Relaxed structures from a DFT study of a free-standing 1.81 nm thick (110) film of MoSi2 (I4/mmm); 8 atomic layers, with 5.6 H atoms/nm² adsorbed in an ordered layer on the top face

They can include metastable forms, forms that only their symmetry keeps from distorting, and reference structures, such as a clean host or a free molecule. Many lattices were held, and may come from another functional.

A film (1 H, 8 Mo and 16 Si atoms), relaxed in PBEsol:
25
Lattice="4.5187 0 0 2.2478 3.9199 0 0 0 30.9" pbc="T T F"
Si 1.142 0.708 7.516
Si 5.708 3.354 7.515
Mo 3.425 2.031 7.595
Si 2.312 1.387 9.743
Si 4.536 2.675 9.743
Mo 0.041 0.071 9.784
Si 1.16 0.72 12.018
Mo 3.423 2.031 12.018
Si 5.685 3.342 12.017
Mo 4.556 0.072 14.263
Si 2.304 1.385 14.273
Si 4.538 2.679 14.273
Si 1.151 0.719 16.531
Mo 3.419 2.033 16.508
Si 5.687 3.347 16.531
Mo 4.552 0.073 18.756
Si 2.299 1.386 18.788
Si 4.533 2.68 18.788
Mo 3.414 2.032 21.003
Si 1.151 0.722 21.058
Si 5.676 3.343 21.059
Mo 4.544 0.076 23.236
Si 2.314 1.404 23.317
Si 4.5 2.671 23.32
H 4.496 0.135 24.979

A film (1 H, 8 Mo and 16 Si atoms), relaxed in PBEsol:
25
Lattice="4.5187 0 0 2.2478 3.9199 0 0 0 30.9" pbc="T T F"
Si 5.662 3.288 7.549
Si 1.095 0.641 7.55
Mo 3.379 1.965 7.632
Mo 4.516 0.007 9.818
Si 2.267 1.322 9.781
Si 4.493 2.611 9.778
Si 1.121 0.658 12.053
Mo 3.383 1.969 12.051
Si 5.645 3.279 12.051
Mo 4.522 0.011 14.298
Si 2.269 1.323 14.309
Si 4.506 2.619 14.307
Mo 3.388 1.974 16.544
Si 1.123 0.662 16.561
Si 5.653 3.286 16.571
Mo 4.526 0.018 18.791
Si 2.269 1.328 18.809
Si 4.508 2.626 18.839
Mo 3.404 1.988 21.014
Si 1.133 0.673 21.106
Si 5.664 3.298 21.077
Mo 4.5 0.009 23.214
Si 4.487 2.619 23.238
Si 2.238 1.316 23.599
H 2.136 1.258 25.135

A film (1 H, 8 Mo and 16 Si atoms), relaxed in r2SCAN:
25
Lattice="4.5187 0 0 2.2478 3.9199 0 0 0 30.9" pbc="T T F"
Si 1.13 0.564 7.495
Si 5.695 3.208 7.495
Mo 3.412 1.886 7.567
Si 2.3 1.242 9.725
Si 4.524 2.53 9.725
Mo 2.277 3.846 9.761
Si 1.149 0.575 12.011
Mo 3.412 1.886 12.006
Si 5.675 3.197 12.011
Si 2.296 1.239 14.276
Si 4.529 2.533 14.276
Mo 2.277 3.846 14.263
Si 1.144 0.572 16.545
Mo 3.412 1.886 16.522
Si 5.681 3.201 16.545
Si 2.296 1.24 18.811
Si 4.528 2.533 18.811
Mo 2.277 3.846 18.782
Mo 3.412 1.886 21.04
Si 1.148 0.574 21.093
Si 5.677 3.198 21.093
Si 2.318 1.253 23.349
Si 4.506 2.52 23.349
Mo 2.277 3.846 23.295
H 2.277 3.846 25.039
